Relaxed structures: Zr3SiN

Films of Zr3SiN with (100) faces were cut to different thicknesses. Each has the bulk's composition, and bare surfaces. Indices refer to the conventional cell of the ordered crystal (Cmcm). The in-plane lattice was held at the bulk's, and all atoms relaxed.

Zr3SiN (Cmcm), relaxed in r2SCAN+SOC:
{"group": "Cmcm", "cell": {"a": 3.469, "b": 11.131, "c": 8.604}, "sites": [["N", "4a", 0, 0, 0], ["Si", "4c", 0, 0.2538, 0.25], ["Zr", "4c", 0, 0.0591, 0.75], ["Zr", "8f", 0, 0.3689, 0.553]]}

The (100) surface of Zr3SiN (Cmcm), 3.4 Å film, relaxed in r2SCAN:
20
Lattice="8.604 0 0 0 11.1328 0 0 0 14.7137" pbc="T T F"
Zr 0.346 1.941 6.116
Zr 3.956 1.941 6.116
Zr 4.648 9.191 6.116
Zr 8.258 9.191 6.116
N 0 0 6.586
N 4.302 0 6.586
Si 6.453 2.942 6.718
Si 2.151 8.19 6.718
Zr 6.453 0.204 7.311
Zr 2.151 10.929 7.311
Zr 2.151 5.363 7.403
Zr 6.453 5.77 7.403
Si 2.151 2.624 7.996
Si 6.453 8.509 7.996
N 0 5.566 8.128
N 4.302 5.566 8.128
Zr 4.648 3.625 8.598
Zr 8.258 3.625 8.598
Zr 0.346 7.508 8.598
Zr 3.956 7.508 8.598

The (100) surface of Zr3SiN (Cmcm), 3.4 Å film, relaxed in PBEsol:
20
Lattice="8.569 0 0 0 11.0259 0 0 0 14.7137" pbc="T T F"
Zr 0.338 1.938 6.127
Zr 3.947 1.938 6.127
Zr 4.622 9.087 6.127
Zr 8.231 9.087 6.127
N 0 0 6.596
N 4.284 0 6.596
Si 6.427 2.919 6.731
Si 2.142 8.107 6.731
Zr 6.427 0.208 7.306
Zr 2.142 10.818 7.306
Zr 2.142 5.305 7.407
Zr 6.427 5.721 7.407
Si 2.142 2.594 7.982
Si 6.427 8.432 7.982
N 0 5.513 8.117
N 4.284 5.513 8.117
Zr 4.622 3.575 8.586
Zr 8.231 3.575 8.586
Zr 0.338 7.451 8.586
Zr 3.947 7.451 8.586

The (100) surface of Zr3SiN (Cmcm), 3.4 Å film, relaxed in r2SCAN+SOC:
20
Lattice="8.6041 0 0 0 11.132 0 0 0 14.7137" pbc="T T F"
Zr 0.346 1.942 6.115
Zr 3.956 1.942 6.115
Zr 4.648 9.19 6.115
Zr 8.258 9.19 6.115
N 0 0 6.585
N 4.302 0 6.585
Si 6.453 2.943 6.719
Si 2.151 8.189 6.719
Zr 6.453 0.205 7.311
Zr 2.151 10.927 7.311
Zr 2.151 5.361 7.403
Zr 6.453 5.771 7.403
Si 2.151 2.623 7.995
Si 6.453 8.509 7.995
N 0 5.566 8.129
N 4.302 5.566 8.129
Zr 4.648 3.624 8.598
Zr 8.258 3.624 8.598
Zr 0.346 7.508 8.598
Zr 3.956 7.508 8.598

The (100) surface of Zr3SiN (Cmcm), 5.1 Å film, relaxed in r2SCAN:
30
Lattice="8.604 0 0 0 11.1328 0 0 0 16.4274" pbc="T T F"
Si 6.453 2.67 6.299
Si 2.151 8.463 6.299
Zr 2.151 5.138 6.523
Zr 6.453 5.995 6.523
Zr 0.392 1.483 6.651
Zr 3.91 1.483 6.651
N 0 5.566 6.742
N 4.302 5.566 6.742
Zr 4.694 9.65 6.651
Zr 8.212 9.65 6.651
N 0 0 8.214
N 4.302 0 8.214
Zr 6.453 0.732 8.214
Si 2.151 2.959 8.214
Zr 4.753 4.017 8.214
Zr 8.153 4.017 8.214
Zr 0.451 7.115 8.214
Zr 3.851 7.115 8.214
Si 6.453 8.174 8.214
Zr 2.151 10.401 8.214
N 0 5.566 9.686
N 4.302 5.566 9.686
Zr 0.392 1.483 9.776
Zr 3.91 1.483 9.776
Zr 4.694 9.65 9.776
Zr 8.212 9.65 9.776
Zr 2.151 5.138 9.904
Zr 6.453 5.995 9.904
Si 6.453 2.67 10.128
Si 2.151 8.463 10.128

The (100) surface of Zr3SiN (Cmcm), 5.1 Å film, relaxed in PBEsol:
30
Lattice="8.569 0 0 0 11.0259 0 0 0 16.4274" pbc="T T F"
Si 6.427 2.632 6.343
Si 2.142 8.394 6.343
Zr 2.142 5.078 6.548
Zr 6.427 5.947 6.548
Zr 0.398 1.465 6.673
Zr 3.887 1.465 6.673
N 0 5.513 6.747
N 4.284 5.513 6.747
Zr 4.682 9.561 6.673
Zr 8.171 9.561 6.673
N 0 0 8.214
N 4.284 0 8.214
Zr 6.427 0.68 8.214
Si 2.142 2.923 8.214
Zr 4.726 3.975 8.214
Zr 8.127 3.975 8.214
Zr 0.442 7.051 8.214
Zr 3.843 7.051 8.214
Si 6.427 8.103 8.214
Zr 2.142 10.346 8.214
N 0 5.513 9.68
N 4.284 5.513 9.68
Zr 0.398 1.465 9.754
Zr 3.887 1.465 9.754
Zr 4.682 9.561 9.754
Zr 8.171 9.561 9.754
Zr 2.142 5.078 9.88
Zr 6.427 5.947 9.88
Si 6.427 2.632 10.085
Si 2.142 8.394 10.085

The (100) surface of Zr3SiN (Cmcm), 5.1 Å film, relaxed in r2SCAN+SOC:
30
Lattice="8.6041 0 0 0 11.132 0 0 0 16.4274" pbc="T T F"
Si 6.453 2.668 6.302
Si 2.151 8.464 6.302
Zr 2.151 5.136 6.523
Zr 6.453 5.996 6.523
Zr 0.394 1.482 6.65
Zr 3.908 1.482 6.65
N 0 5.566 6.743
N 4.302 5.566 6.743
Zr 4.696 9.65 6.65
Zr 8.21 9.65 6.65
N 0 0 8.214
N 4.302 0 8.214
Zr 6.453 0.73 8.214
Si 2.151 2.959 8.214
Zr 4.753 4.017 8.214
Zr 8.153 4.017 8.214
Zr 0.451 7.115 8.214
Zr 3.851 7.115 8.214
Si 6.453 8.173 8.214
Zr 2.151 10.402 8.214
N 0 5.566 9.684
N 4.302 5.566 9.684
Zr 0.394 1.482 9.777
Zr 3.908 1.482 9.777
Zr 4.696 9.65 9.777
Zr 8.21 9.65 9.777
Zr 2.151 5.136 9.905
Zr 6.453 5.996 9.905
Si 6.453 2.668 10.125
Si 2.151 8.464 10.125

The (100) surface of Zr3SiN (Cmcm), 6.9 Å film, relaxed in r2SCAN:
40
Lattice="8.604 0 0 0 11.1328 0 0 0 18.1411" pbc="T T F"
Si 6.453 2.77 6.417
Si 2.151 8.363 6.417
Zr 2.151 5.224 6.47
Zr 6.453 5.909 6.47
Zr 0.332 1.462 6.581
Zr 3.97 1.462 6.581
Zr 4.634 9.671 6.581
Zr 8.272 9.671 6.581
N 0 5.566 6.76
N 4.302 5.566 6.76
Si 2.151 2.926 7.954
Si 6.453 8.207 7.954
N 0 0 8.201
N 4.302 0 8.201
Zr 6.453 0.706 8.213
Zr 4.748 4.067 8.228
Zr 8.158 4.067 8.228
Zr 0.446 7.066 8.228
Zr 3.856 7.066 8.228
Zr 2.151 10.427 8.213
Zr 0.446 1.5 9.913
Zr 3.856 1.5 9.913
Zr 2.151 4.86 9.928
N 0 5.566 9.94
N 4.302 5.566 9.94
Zr 6.453 6.272 9.928
Zr 4.748 9.633 9.913
Zr 8.158 9.633 9.913
Si 6.453 2.64 10.187
Si 2.151 8.492 10.187
N 0 0 11.381
N 4.302 0 11.381
Zr 4.634 4.104 11.56
Zr 8.272 4.104 11.56
Zr 0.332 7.028 11.56
Zr 3.97 7.028 11.56
Zr 6.453 0.342 11.671
Si 2.151 2.796 11.724
Si 6.453 8.336 11.724
Zr 2.151 10.791 11.671

The (100) surface of Zr3SiN (Cmcm), 6.9 Å film, relaxed in PBEsol:
40
Lattice="8.569 0 0 0 11.0259 0 0 0 18.1411" pbc="T T F"
Si 6.427 2.713 6.452
Zr 2.142 5.134 6.486
Zr 6.427 5.892 6.486
Si 2.142 8.313 6.452
Zr 0.343 1.443 6.627
Zr 3.942 1.443 6.627
Zr 4.627 9.583 6.627
Zr 8.226 9.583 6.627
N 0 5.513 6.745
N 4.284 5.513 6.745
Si 2.142 2.878 8.003
Si 6.427 8.148 8.003
N 0 0 8.232
N 4.284 0 8.232
Zr 6.427 0.669 8.248
Zr 4.729 4.025 8.22
Zr 8.125 4.025 8.22
Zr 0.444 7.001 8.22
Zr 3.84 7.001 8.22
Zr 2.142 10.357 8.248
Zr 0.444 1.488 9.921
Zr 3.84 1.488 9.921
Zr 2.142 4.844 9.894
N 0 5.513 9.909
N 4.284 5.513 9.909
Zr 6.427 6.182 9.894
Zr 4.729 9.538 9.921
Zr 8.125 9.538 9.921
Si 6.427 2.635 10.138
Si 2.142 8.391 10.138
N 0 0 11.396
N 4.284 0 11.396
Zr 4.627 4.07 11.514
Zr 8.226 4.07 11.514
Zr 0.343 6.956 11.514
Zr 3.942 6.956 11.514
Zr 6.427 0.379 11.655
Si 2.142 2.8 11.689
Si 6.427 8.226 11.689
Zr 2.142 10.647 11.655

The (100) surface of Zr3SiN (Cmcm), 6.9 Å film, relaxed in r2SCAN+SOC:
40
Lattice="8.6041 0 0 0 11.132 0 0 0 18.1411" pbc="T T F"
Si 6.453 2.768 6.415
Si 2.151 8.364 6.415
Zr 2.151 5.223 6.47
Zr 6.453 5.908 6.47
Zr 0.331 1.461 6.581
Zr 3.971 1.461 6.581
Zr 4.633 9.671 6.581
Zr 8.273 9.671 6.581
N 0 5.566 6.759
N 4.302 5.566 6.759
Si 2.151 2.923 7.954
Si 6.453 8.209 7.954
N 0 0 8.202
N 4.302 0 8.202
Zr 6.453 0.705 8.217
Zr 4.748 4.065 8.227
Zr 8.158 4.065 8.227
Zr 0.446 7.067 8.227
Zr 3.856 7.067 8.227
Zr 2.151 10.427 8.217
Zr 0.446 1.501 9.915
Zr 3.856 1.501 9.915
Zr 2.151 4.861 9.924
N 0 5.566 9.939
N 4.302 5.566 9.939
Zr 6.453 6.271 9.924
Zr 4.748 9.631 9.915
Zr 8.158 9.631 9.915
Si 6.453 2.643 10.187
Si 2.151 8.489 10.187
N 0 0 11.382
N 4.302 0 11.382
Zr 4.633 4.105 11.56
Zr 8.273 4.105 11.56
Zr 0.331 7.027 11.56
Zr 3.971 7.027 11.56
Zr 6.453 0.343 11.671
Si 2.151 2.798 11.726
Si 6.453 8.334 11.726
Zr 2.151 10.789 11.671
